Relaxed surfaces of BaFeO3 (Pm-3m)

Miller indices refer to the conventional cell with roughly a = 4.0 Å. A slab's termination, or an adsorbate's site, needn't be the most stable one. Unless it was free, the lattice is the bulk crystal's, which may come from another functional.

A (100) slab (3 Ba, 3 Fe and 9 O atoms, net moment 12.4 μB), relaxed in r2SCAN with the first 8 atoms held:
15
Lattice="3.9393 0 0 0 3.9393 0 0 0 25.6482" pbc="T T F"
O 1.97 0 6.613
O 0 1.97 6.613
Fe 1.97 1.97 6.71
Ba 0 0 8.574
O 1.97 1.97 8.665
O 1.97 0 10.589
O 0 1.97 10.589
Fe 1.97 1.97 10.589
Ba 0 0 12.521
O 1.97 1.97 12.579
O 1.97 0 14.544
O 0 1.97 14.544
Fe 1.97 1.97 14.527
Ba 0 0 16.359
O 1.97 1.97 16.391

A (100) slab with H added as an adsorbate (12 Ba, 12 Fe, 1 H and 36 O atoms, net moment 48.8 μB), relaxed in r2SCAN with the first 28 atoms held:
61
Lattice="7.8785 0 0 0 7.8785 0 0 0 25.6482" pbc="T T F"
O 1.97 1.97 6.739
O 5.909 1.97 6.739
O 1.97 5.909 6.739
O 5.909 5.909 6.739
Ba 0 0 6.77
Ba 3.939 0 6.77
Ba 0 3.939 6.77
Ba 3.939 3.939 6.77
O 1.97 0 8.594
O 5.909 0 8.594
O 0 1.97 8.594
Fe 1.97 1.97 8.608
O 3.939 1.97 8.594
Fe 5.909 1.97 8.608
O 1.97 3.939 8.594
O 5.909 3.939 8.594
O 0 5.909 8.594
Fe 1.97 5.909 8.608
O 3.939 5.909 8.594
Fe 5.909 5.909 8.608
Ba 0 0 10.589
Ba 3.939 0 10.589
O 1.97 1.97 10.589
O 5.909 1.97 10.589
Ba 0 3.939 10.589
Ba 3.939 3.939 10.589
O 1.97 5.909 10.589
O 5.909 5.909 10.589
Fe 1.969 5.911 12.534
Fe 5.91 5.911 12.534
O 0 1.98 12.553
Fe 1.968 2.016 12.555
O 3.939 1.98 12.566
Fe 5.911 2.016 12.555
O 1.968 4.016 12.568
O 5.91 4.016 12.568
O 0 5.89 12.577
O 3.939 5.894 12.564
O 1.968 7.764 12.557
O 5.911 7.764 12.557
Ba 0 0.002 14.511
O 1.944 1.957 14.492
O 5.934 1.957 14.492
Ba 3.939 7.876 14.53
Ba 0 3.955 14.645
Ba 3.939 3.978 14.616
O 1.965 5.893 14.572
O 5.914 5.893 14.572
Fe 2.081 1.981 16.434
Fe 5.797 1.981 16.434
Fe 1.975 6.098 16.431
Fe 5.904 6.098 16.431
O 3.939 1.899 16.487
O 3.939 5.934 16.542
O 1.962 0.073 16.553
O 5.917 0.073 16.553
O 1.964 3.694 16.564
O 5.915 3.694 16.564
O 0 5.95 16.557
O 0 1.8 16.778
H 0 0.91 17.164

A (100) slab (12 Ba, 12 Fe and 36 O atoms, net moment 49.3 μB), relaxed in r2SCAN with the first 28 atoms held:
60
Lattice="7.8785 0 0 0 7.8785 0 0 0 25.6482" pbc="T T F"
O 1.97 1.97 6.739
O 5.909 1.97 6.739
O 1.97 5.909 6.739
O 5.909 5.909 6.739
Ba 0 0 6.77
Ba 3.939 0 6.77
Ba 0 3.939 6.77
Ba 3.939 3.939 6.77
O 1.97 0 8.594
O 5.909 0 8.594
O 0 1.97 8.594
Fe 1.97 1.97 8.608
O 3.939 1.97 8.594
Fe 5.909 1.97 8.608
O 1.97 3.939 8.594
O 5.909 3.939 8.594
O 0 5.909 8.594
Fe 1.97 5.909 8.608
O 3.939 5.909 8.594
Fe 5.909 5.909 8.608
Ba 0 0 10.589
Ba 3.939 0 10.589
O 1.97 1.97 10.589
O 5.909 1.97 10.589
Ba 0 3.939 10.589
Ba 3.939 3.939 10.589
O 1.97 5.909 10.589
O 5.909 5.909 10.589
O 0 1.975 12.543
O 3.939 1.975 12.543
Fe 1.97 5.91 12.535
Fe 5.909 5.91 12.535
Fe 1.97 2.009 12.559
Fe 5.909 2.009 12.559
O 1.97 4.017 12.559
O 5.909 4.017 12.559
O 0 5.892 12.566
O 3.939 5.892 12.566
O 1.97 7.762 12.553
O 5.909 7.762 12.553
O 1.969 1.958 14.44
O 5.909 1.958 14.44
Ba 0 0.005 14.534
Ba 3.939 0.005 14.534
Ba 0 3.954 14.619
Ba 3.939 3.953 14.62
O 1.969 5.888 14.571
O 5.909 5.888 14.571
Fe 1.969 1.962 16.45
Fe 5.91 1.962 16.45
Fe 1.97 6.073 16.429
Fe 5.909 6.073 16.429
O 1.969 0.067 16.541
O 5.909 0.067 16.541
O 0 1.896 16.528
O 3.939 1.897 16.526
O 0 5.932 16.546
O 3.939 5.931 16.547
O 1.969 3.698 16.576
O 5.909 3.698 16.576
